Relaxed structures from a DFT study of Ni on Ga's site at the threading mixed (a+c) dislocation in GaN (P63mc)

They can include metastable forms and reference structures, such as a clean host or a free molecule. Learned potentials proposed many of the starting structures, and made any amorphous part.

The defect in the dipole's cell (Ga335N336Ni, charge +1, net moment 2 μB), relaxed in r2SCAN:
672
Lattice="19.2073 -19.3712 2.4399 18.9034 19.3712 -3.2153 0 0 10.3674" pbc="T T T"
N 21.717 9.213 -1.769
N 16.974 11.984 -1.822
N 23.345 11.995 -1.785
N 20.183 11.98 -1.734
N 15.528 14.826 -1.722
N 18.753 14.762 -1.615
N 21.936 14.761 -1.615
Ga 28.041 7.453 -1.518
Ga 13.693 10.14 -1.514
Ga 15.302 7.277 -1.365
Ga 26.454 10.165 -1.375
N 20.64 17.533 -1.402
N 17.464 17.564 -1.389
Ga 24.914 7.427 -1.208
Ga 16.909 10.104 -1.244
Ga 23.306 10.158 -1.175
Ga 15.372 12.929 -1.249
Ga 24.946 12.917 -1.18
Ga 26.617 4.722 -1.142
Ga 18.554 7.342 -1.131
Ga 21.761 7.386 -1.084
Ga 20.126 10.127 -1.132
Ga 18.596 12.891 -1.09
Ga 21.789 12.905 -1.071
Ga 23.508 4.649 -0.95
Ga 20.335 4.609 -0.918
Ga 17.194 15.692 -0.936
Ga 20.383 15.67 -0.906
Ga 28.593 2.097 -0.812
Ga 22.296 1.867 -0.653
Ga 25.452 1.921 -0.72
Ga 19.1 18.451 -0.677
Ga 35.349 0.978 -0.597
Ga 32.212 1.267 -0.6
Ga 19.137 1.821 -0.635
Ga 30.32 -0.499 -0.511
Ga 27.34 -0.795 -0.394
N 32.567 4.78 -0.386
N 7.084 4.644 -0.274
Ga 12.85 0.537 -0.127
Ga 34.171 3.788 -0.112
N 10.358 4.577 -0.104
N 8.867 7.401 -0.058
Ga 9.885 0.841 0.035
Ga 6.737 0.913 0.049
Ga 29.441 -3.486 0.077
Ga 3.576 0.92 0.067
N 10.532 10.217 0.113
N 31.434 -4.361 0.201
N 12.123 7.324 0.235
Ga 16.787 -3.801 0.304
Ga 5.448 3.697 0.271
Ga 8.657 3.664 0.338
N 29.549 4.807 0.25
N 13.725 4.404 0.414
N 27.978 7.476 0.421
Ga 7.212 6.47 0.457
N 13.734 10.164 0.459
Ga 11.93 3.571 0.564
Ga 10.43 6.411 0.65
N 15.334 7.275 0.608
N 26.407 10.187 0.569
N 12.201 -4.771 0.718
Ga 31.185 4.099 0.701
N 24.891 7.422 0.738
N 16.925 10.115 0.721
N 15.39 12.956 0.721
Ga 15.396 -6.588 0.822
Ga 31.319 -6.323 0.777
N 26.591 4.696 0.8
N 18.569 7.327 0.832
N 20.12 10.133 0.825
N 23.281 10.169 0.775
N 24.898 12.949 0.769
N 10.644 -7.436 0.877
N 17.129 4.501 0.927
Ga 29.605 6.615 0.87
N 21.761 7.375 0.869
Ga 12.084 9.197 0.891
N 18.584 12.913 0.869
N 21.757 12.929 0.882
N 20.361 4.579 1.041
N 23.519 4.625 1
Ga 13.677 6.282 1.032
N 17.16 15.72 1.025
N 33.494 -1.662 1.071
N 28.649 2.02 1.136
Ga 28.02 9.279 1.053
Ga 13.729 12.012 1.136
N 20.338 15.703 1.05
N 7.554 -7.386 1.234
Ga 13.844 -4.062 1.176
N 25.487 1.883 1.236
Ga 15.292 9.156 1.218
Ga 12.277 -6.583 1.326
N 9.227 -4.665 1.265
Ga 33.19 -3.539 1.335
N 32.252 1.33 1.338
N 16.009 1.637 1.347
N 19.165 1.778 1.324
N 22.328 1.834 1.304
Ga 26.501 6.539 1.303
Ga 24.883 9.252 1.339
N 19.049 18.49 1.277
N 30.299 -0.511 1.408
N 35.367 1.02 1.361
Ga 28.19 3.847 1.389
Ga 16.959 6.391 1.413
Ga 18.522 9.19 1.423
Ga 16.958 11.964 1.396
Ga 23.349 11.992 1.45
Ga 10.694 -9.238 1.491
N 6.166 -4.606 1.502
N 27.348 -0.829 1.547
Ga 20.194 6.446 1.55
Ga 23.372 6.482 1.513
Ga 21.724 9.223 1.462
Ga 20.173 11.971 1.493
Ga 15.513 14.781 1.492
N 11.203 -1.984 1.561
N 21.072 -0.966 1.637
N 24.229 -0.921 1.589
Ga 15.6 3.508 1.583
Ga 18.734 14.737 1.609
Ga 21.919 14.745 1.615
N 8.062 -1.848 1.688
N 14.762 -1.365 1.697
N 17.898 -1.059 1.709
Ga 18.809 3.648 1.738
Ga 25.132 3.741 1.662
Ga 9.167 -6.503 1.776
Ga 10.832 -3.822 1.845
N 4.902 -1.831 1.774
Ga 35.159 -0.854 1.8
N 12.832 0.57 1.802
Ga 21.995 3.698 1.755
N 34.144 3.864 1.821
Ga 17.447 17.533 1.835
Ga 20.615 17.512 1.826
N 23.013 -3.712 1.907
N 26.198 -3.669 1.907
Ga 32.105 -0.58 1.91
Ga 27.147 1.054 1.947
N 19.863 -3.752 1.999
N 29.407 -3.511 1.996
N 3.6 0.943 2.022
N 6.762 0.941 2.003
N 9.9 0.884 1.987
Ga 23.962 0.955 2.013
Ga 30.369 1.506 2.013
N 23.073 -14.725 2.13
N 24.814 -6.463 2.137
Ga 7.773 -3.707 2.137
Ga 17.666 0.828 2.093
Ga 20.8 0.909 2.058
Ga 33.86 2.013 2.142
N 19.903 -14.723 2.199
N 23.27 -9.228 2.248
N 21.62 -6.49 2.167
N 16.766 -3.883 2.24
Ga 14.653 0.576 2.245
N 5.474 3.721 2.229
N 21.632 -11.982 2.268
N 24.831 -11.968 2.251
N 20.093 -9.25 2.348
N 26.489 -9.198 2.31
N 28.061 -6.411 2.279
Ga 4.643 -3.691 2.268
Ga 22.702 -1.839 2.347
Ga 25.861 -1.784 2.313
Ga 29.019 -1.639 2.253
N 8.689 3.701 2.301
N 16.786 -14.659 2.389
N 18.476 -11.971 2.429
N 18.471 -6.541 2.357
Ga 19.546 -1.886 2.419
Ga 12.88 -1.403 2.402
Ga 9.709 -1.002 2.387
N 7.237 6.491 2.417
Ga 16.387 -2.037 2.522
Ga 3.358 -0.923 2.509
Ga 6.528 -0.929 2.46
N 11.964 3.599 2.523
N 31.061 3.756 2.513
Ga 19.618 -18.451 2.551
N 16.936 -9.259 2.61
Ga 24.639 -4.586 2.616
N 10.466 6.433 2.616
Ga 21.48 -15.684 2.735
N 15.336 -11.938 2.745
Ga 21.476 -4.625 2.662
Ga 27.885 -4.495 2.656
Ga 11.566 1.699 2.717
Ga 8.389 1.818 2.732
Ga 5.219 1.852 2.723
Ga 18.341 -15.675 2.85
Ga 23.232 -7.374 2.821
N 15.338 -6.56 2.761
N 31.374 -6.302 2.758
Ga 18.38 -4.686 2.841
Ga 2.054 1.847 2.751
N 29.545 6.544 2.808
Ga 20.064 -12.919 2.942
Ga 23.224 -12.908 2.854
Ga 21.695 -10.155 2.929
Ga 24.873 -10.126 2.903
Ga 20.084 -7.413 2.935
Ga 26.438 -7.326 2.871
Ga 7.103 4.615 2.948
Ga 32.672 4.683 2.863
N 12.118 9.2 2.863
Ga 28.085 -10.111 3.037
N 13.787 -9.24 3.002
N 13.725 -3.777 2.994
N 13.735 6.298 3.01
N 27.97 9.247 2.993
Ga 18.551 -10.164 3.111
Ga 29.676 -7.269 3.148
Ga 10.362 4.53 3.108
N 13.709 12.072 3.109
Ga 16.94 -12.884 3.176
N 12.204 -11.893 3.19
Ga 16.965 -7.442 3.223
N 26.447 6.492 3.246
Ga 8.852 7.38 3.158
N 15.312 9.169 3.188
N 12.214 -6.526 3.266
Ga 15.314 -4.722 3.318
N 33.179 -3.547 3.294
N 28.095 3.748 3.329
N 24.854 9.235 3.285
Ga 10.487 10.194 3.322
Ga 15.413 -10.143 3.439
N 10.637 -9.205 3.432
N 16.981 6.377 3.378
Ga 12.081 7.294 3.445
N 18.53 9.192 3.383
N 21.715 9.214 3.415
N 16.96 11.992 3.361
N 20.177 11.983 3.45
N 23.343 11.996 3.399
N 15.538 3.52 3.522
Ga 29.694 4.754 3.494
N 20.182 6.425 3.506
N 23.338 6.45 3.463
N 15.459 14.842 3.468
Ga 13.831 -12.799 3.586
Ga 31.57 -4.545 3.553
N 25.067 3.687 3.608
Ga 13.758 4.413 3.648
N 18.734 14.764 3.569
N 21.929 14.762 3.569
Ga 13.839 -7.444 3.661
N 9.106 -6.461 3.719
N 18.767 3.619 3.696
N 21.945 3.655 3.709
Ga 28.041 7.455 3.665
Ga 13.683 10.15 3.67
N 10.735 -3.737 3.781
N 35.113 -0.826 3.753
N 32.091 -0.586 3.846
Ga 15.3 7.281 3.818
Ga 26.453 10.166 3.808
N 20.635 17.533 3.782
N 17.454 17.564 3.792
Ga 12.266 -10.104 3.86
N 27.083 0.992 3.907
Ga 16.903 10.109 3.939
Ga 15.352 12.937 3.934
Ga 12.35 -4.726 3.964
N 17.617 0.787 4.042
N 20.747 0.86 4.011
N 23.901 0.9 3.969
N 30.298 1.36 3.95
Ga 26.616 4.724 4.041
Ga 24.913 7.428 3.976
Ga 23.305 10.159 4.009
Ga 24.945 12.917 4.004
Ga 10.71 -7.414 4.121
N 7.704 -3.657 4.083
N 33.848 2.086 4.091
Ga 17.084 4.55 4.141
Ga 18.552 7.344 4.053
Ga 21.76 7.387 4.099
Ga 20.123 10.129 4.052
Ga 18.588 12.893 4.094
Ga 21.785 12.906 4.113
N 4.586 -3.651 4.219
N 28.957 -1.723 4.209
N 14.615 0.548 4.177
Ga 23.506 4.651 4.232
Ga 17.168 15.695 4.242
N 22.65 -1.892 4.301
N 25.814 -1.843 4.269
Ga 33.477 -1.73 4.297
N 12.824 -1.326 4.338
N 9.648 -0.949 4.347
Ga 20.334 4.61 4.265
Ga 20.374 15.67 4.277
N 19.495 -1.941 4.373
N 6.467 -0.882 4.416
Ga 28.592 2.099 4.369
N 19.638 -18.424 4.506
Ga 7.58 -7.384 4.475
Ga 9.258 -4.69 4.509
N 16.384 -2.116 4.472
N 3.302 -0.882 4.463
Ga 19.136 1.821 4.548
Ga 22.294 1.867 4.53
Ga 25.448 1.925 4.458
Ga 19.094 18.45 4.507
N 21.425 -4.668 4.614
N 24.609 -4.624 4.574
N 27.858 -4.563 4.619
Ga 35.345 0.975 4.586
Ga 32.209 1.261 4.58
Ga 15.985 1.71 4.569
N 21.497 -15.662 4.688
Ga 6.161 -4.622 4.738
Ga 30.306 -0.498 4.666
N 11.502 1.786 4.675
N 2.001 1.886 4.704
N 5.172 1.892 4.677
N 8.348 1.868 4.688
N 18.345 -15.646 4.799
N 23.235 -12.891 4.808
N 23.213 -7.391 4.776
N 26.444 -7.343 4.836
N 18.303 -4.745 4.786
Ga 11.15 -2.072 4.795
Ga 24.198 -0.883 4.817
Ga 27.323 -0.781 4.776
N 32.573 4.786 4.798
N 20.056 -12.904 4.892
N 21.682 -10.154 4.88
N 24.882 -10.122 4.861
N 20.04 -7.434 4.882
Ga 8.031 -1.882 4.915
Ga 14.732 -1.285 4.934
Ga 17.876 -0.997 4.931
Ga 21.045 -0.926 4.864
N 7.084 4.644 4.91
N 28.114 -10.108 5.004
Ga 4.875 -1.853 5.002
N 16.91 -12.864 5.118
N 18.516 -10.165 5.055
N 29.72 -7.277 5.126
Ga 22.986 -3.676 5.132
Ga 26.173 -3.631 5.12
Ga 12.85 0.537 5.056
Ga 34.172 3.786 5.071
N 10.358 4.577 5.08
N 8.867 7.4 5.126
N 16.897 -7.474 5.166
Ga 19.848 -3.712 5.231
Ga 29.365 -3.466 5.164
Ga 9.885 0.841 5.219
Ga 6.737 0.913 5.232
Ga 18.105 -17.506 5.267
N 15.196 -4.814 5.255
Ga 3.575 0.92 5.251
N 10.531 10.215 5.296
Ga 19.957 -14.756 5.434
Ga 23.109 -14.751 5.359
N 15.356 -10.163 5.38
Ga 21.616 -6.464 5.399
Ga 24.79 -6.433 5.362
N 31.261 -4.373 5.439
N 29.549 4.814 5.432
N 12.123 7.323 5.419
N 13.762 -12.847 5.526
Ga 21.661 -11.992 5.501
Ga 24.839 -11.978 5.477
Ga 23.273 -9.218 5.477
Ga 26.471 -9.193 5.529
Ga 28.012 -6.369 5.492
Ga 16.786 -3.8 5.488
Ga 5.448 3.696 5.455
Ga 8.657 3.664 5.522
Ga 16.86 -14.707 5.631
Ga 20.117 -9.241 5.585
N 13.764 -7.48 5.601
Ga 18.491 -6.512 5.598
N 13.725 4.403 5.597
Ga 7.212 6.47 5.641
N 27.978 7.478 5.605
N 13.742 10.154 5.64
Ga 18.527 -11.988 5.668
Ga 11.93 3.571 5.748
N 12.203 -10.135 5.799
Ga 10.43 6.41 5.833
N 15.336 7.272 5.791
N 26.407 10.188 5.752
Ga 16.983 -9.268 5.851
N 12.201 -4.771 5.902
Ga 31.186 4.11 5.877
N 24.89 7.423 5.921
N 16.928 10.112 5.904
N 15.402 12.953 5.9
Ga 15.4 -11.973 5.987
Ga 15.396 -6.588 6.006
Ga 31.257 -6.302 5.997
N 26.589 4.7 5.982
N 18.57 7.326 6.015
N 20.121 10.133 6.008
N 23.281 10.169 5.959
N 24.899 12.949 5.952
N 10.643 -7.435 6.06
N 17.129 4.499 6.111
Ga 29.605 6.62 6.055
N 21.76 7.376 6.052
Ga 12.089 9.196 6.073
N 18.587 12.912 6.053
N 21.758 12.929 6.066
Ga 13.844 -9.269 6.246
N 20.36 4.579 6.225
N 23.516 4.629 6.183
Ga 13.678 6.281 6.216
Ga 28.02 9.281 6.236
N 17.17 15.723 6.201
N 20.342 15.704 6.232
N 33.465 -1.698 6.269
N 28.649 2.028 6.317
Ga 13.739 12.006 6.316
Ga 12.273 -11.929 6.433
N 7.553 -7.385 6.418
N 9.226 -4.664 6.449
Ga 13.843 -4.062 6.36
N 25.476 1.897 6.416
Ga 15.295 9.151 6.401
Ga 12.276 -6.582 6.51
Ga 33.075 -3.565 6.541
N 35.361 1.013 6.543
N 32.251 1.326 6.519
N 16.008 1.636 6.53
N 19.164 1.778 6.507
N 22.324 1.835 6.487
Ga 26.501 6.542 6.486
Ga 24.883 9.253 6.522
N 19.052 18.49 6.46
N 30.287 -0.507 6.588
Ga 28.191 3.856 6.569
Ga 16.96 6.389 6.597
Ga 18.524 9.189 6.606
Ga 21.725 9.223 6.645
Ga 16.963 11.961 6.578
Ga 23.35 11.992 6.633
Ga 10.693 -9.237 6.675
N 6.164 -4.606 6.686
N 11.202 -1.984 6.745
N 27.3 -0.782 6.722
Ga 20.194 6.446 6.733
Ga 23.371 6.484 6.697
Ga 20.175 11.97 6.676
Ga 15.54 14.77 6.683
N 21.068 -0.965 6.82
N 24.216 -0.918 6.771
Ga 15.6 3.507 6.767
Ga 25.127 3.75 6.847
Ga 18.74 14.737 6.79
Ga 21.921 14.745 6.798
N 8.061 -1.848 6.872
N 14.761 -1.365 6.88
N 17.896 -1.059 6.892
Ga 18.808 3.648 6.922
Ga 21.993 3.699 6.939
Ga 9.167 -6.502 6.96
Ga 10.831 -3.822 7.029
N 28.992 -3.364 7.008
N 4.9 -1.831 6.957
Ga 35.145 -0.864 6.98
N 12.832 0.57 6.986
N 34.143 3.86 7.004
Ga 17.451 17.534 7.019
Ga 20.617 17.512 7.009
N 23.004 -3.71 7.089
N 26.169 -3.666 7.086
Ga 32.093 -0.577 7.094
Ga 27.13 1.09 7.133
N 18.051 -17.462 7.22
N 19.861 -3.751 7.182
N 3.599 0.942 7.206
N 6.761 0.941 7.186
N 9.899 0.884 7.17
Ga 20.798 0.91 7.242
Ga 23.957 0.959 7.197
Ga 30.379 1.543 7.203
N 23.073 -14.725 7.314
N 24.812 -6.462 7.322
Ga 7.771 -3.707 7.321
Ga 17.665 0.828 7.277
Ga 33.859 2.009 7.326
N 19.903 -14.723 7.383
N 24.831 -11.969 7.435
N 23.269 -9.229 7.431
N 21.619 -6.49 7.351
N 16.765 -3.883 7.424
Ga 14.653 0.575 7.429
N 5.474 3.722 7.413
N 21.632 -11.983 7.452
N 20.093 -9.25 7.532
N 26.489 -9.202 7.492
N 18.471 -6.541 7.541
N 28.059 -6.405 7.465
Ga 4.639 -3.691 7.452
Ga 22.694 -1.837 7.532
Ga 25.842 -1.775 7.495
Ga 28.948 -1.522 7.453
N 8.689 3.701 7.485
N 16.786 -14.659 7.573
N 18.476 -11.971 7.613
Ga 19.543 -1.885 7.603
Ga 12.879 -1.403 7.586
Ga 9.709 -1.002 7.571
Ga 6.526 -0.929 7.644
N 7.237 6.492 7.601
Ga 19.617 -18.452 7.734
Ga 16.386 -2.037 7.705
Ga 3.356 -0.923 7.692
N 11.964 3.599 7.707
N 31.057 3.747 7.687
N 16.937 -9.258 7.793
Ga 21.47 -4.626 7.847
Ga 24.616 -4.589 7.804
N 10.467 6.433 7.8
Ga 21.48 -15.684 7.919
N 15.337 -11.936 7.929
N 15.338 -6.56 7.944
Ga 27.796 -4.535 7.909
Ga 11.566 1.699 7.901
Ga 2.052 1.847 7.934
Ga 8.389 1.819 7.916
Ga 5.218 1.852 7.906
Ga 18.341 -15.676 8.033
Ga 23.224 -12.908 8.038
Ga 23.23 -7.376 8.005
N 31.396 -6.332 7.985
Ga 18.378 -4.687 8.026
Ga 32.67 4.676 8.047
N 29.545 6.541 7.992
N 12.123 9.198 8.046
Ga 20.064 -12.92 8.126
Ga 21.695 -10.156 8.113
Ga 24.872 -10.128 8.087
Ga 20.084 -7.413 8.119
Ga 26.434 -7.337 8.054
Ga 7.103 4.616 8.132
Ga 28.085 -10.113 8.222
N 13.788 -9.239 8.186
N 13.724 -3.777 8.178
N 13.736 6.296 8.194
N 27.971 9.246 8.177
Ga 18.551 -10.164 8.294
Ga 29.685 -7.276 8.345
Ga 10.362 4.53 8.292
Ga 8.853 7.381 8.342
N 13.747 12.046 8.289
Ga 16.94 -12.885 8.36
N 12.206 -11.891 8.374
Ga 16.965 -7.441 8.407
N 12.214 -6.525 8.449
N 26.448 6.491 8.43
N 15.319 9.161 8.373
Ga 15.313 -4.722 8.502
N 28.094 3.746 8.511
N 24.855 9.234 8.469
Ga 10.495 10.191 8.509
Ga 15.414 -10.142 8.623
N 10.638 -9.204 8.616
N 33.178 -3.556 8.556
N 16.983 6.374 8.562
N 23.34 6.449 8.647
Ga 12.082 7.292 8.628
N 18.534 9.189 8.567
N 15.538 3.519 8.706
Ga 29.694 4.75 8.68
N 20.184 6.423 8.69
Ga 13.833 -12.795 8.771
Ga 13.839 -7.444 8.845
Ni 31.712 -4.641 8.799
N 25.069 3.685 8.793
Ga 13.759 4.412 8.832
N 9.106 -6.461 8.903
N 35.121 -0.822 8.93
N 18.768 3.618 8.88
N 21.946 3.655 8.893
Ga 12.267 -10.102 9.044
N 10.735 -3.737 8.964
N 32.095 -0.574 9.023
Ga 12.35 -4.726 9.148
N 27.089 0.987 9.095
N 30.3 1.364 9.137
N 17.619 0.786 9.226
N 20.749 0.859 9.195
N 23.904 0.9 9.153
Ga 10.71 -7.413 9.305
N 7.704 -3.657 9.267
N 33.851 2.088 9.275
Ga 17.085 4.548 9.325
N 4.588 -3.65 9.402
N 28.984 -1.737 9.402
N 14.616 0.548 9.361
N 22.655 -1.891 9.486
N 25.823 -1.842 9.451
Ga 33.483 -1.699 9.492
N 12.824 -1.326 9.522
N 9.649 -0.949 9.53
N 19.497 -1.941 9.558
N 3.304 -0.882 9.646
N 6.467 -0.882 9.6
N 19.635 -18.426 9.69
Ga 7.581 -7.383 9.659
Ga 9.258 -4.689 9.693
N 16.385 -2.116 9.656
N 21.429 -4.667 9.798
N 24.621 -4.621 9.761
Ga 15.986 1.709 9.753
N 21.497 -15.662 9.872
Ga 6.162 -4.622 9.922
N 27.899 -4.547 9.852
N 11.502 1.786 9.859
N 2.002 1.887 9.888
N 5.173 1.892 9.861
N 8.348 1.868 9.872
N 18.343 -15.649 9.983
N 23.235 -12.891 9.992
N 24.884 -10.121 10.045
N 23.216 -7.389 9.96
N 26.453 -7.34 10.018
N 18.305 -4.745 9.97
Ga 11.15 -2.072 9.978
Ga 21.048 -0.926 10.048
Ga 24.205 -0.884 10.003
N 20.056 -12.905 10.076
N 21.683 -10.153 10.064
N 20.041 -7.433 10.066
Ga 8.031 -1.882 10.098
Ga 14.733 -1.285 10.118
Ga 17.877 -0.998 10.115
N 18.516 -10.165 10.239
N 28.118 -10.105 10.188
Ga 4.876 -1.853 10.186
N 16.909 -12.866 10.301
N 16.897 -7.474 10.35
N 29.741 -7.274 10.315
Ga 22.99 -3.676 10.32
Ga 26.18 -3.621 10.324
Ga 18.101 -17.509 10.449
N 15.197 -4.814 10.439
Ga 19.85 -3.712 10.416
Ga 23.109 -14.751 10.543
Ga 24.796 -6.433 10.548
Ga 19.956 -14.757 10.618
N 15.356 -10.165 10.564
Ga 21.618 -6.464 10.583
N 13.76 -12.853 10.711
Ga 21.661 -11.992 10.685
Ga 24.84 -11.977 10.661
Ga 23.274 -9.217 10.661
Ga 26.474 -9.191 10.716
Ga 28.026 -6.379 10.688
Ga 16.859 -14.709 10.814
Ga 20.118 -9.241 10.769
N 13.764 -7.481 10.785
Ga 18.491 -6.513 10.782
Ga 18.526 -11.988 10.852
N 12.203 -10.137 10.983
Ga 16.983 -9.269 11.035
Ga 15.399 -11.976 11.171
Ga 13.844 -9.269 11.43
Ga 12.273 -11.931 11.617
N 18.053 -17.46 12.402
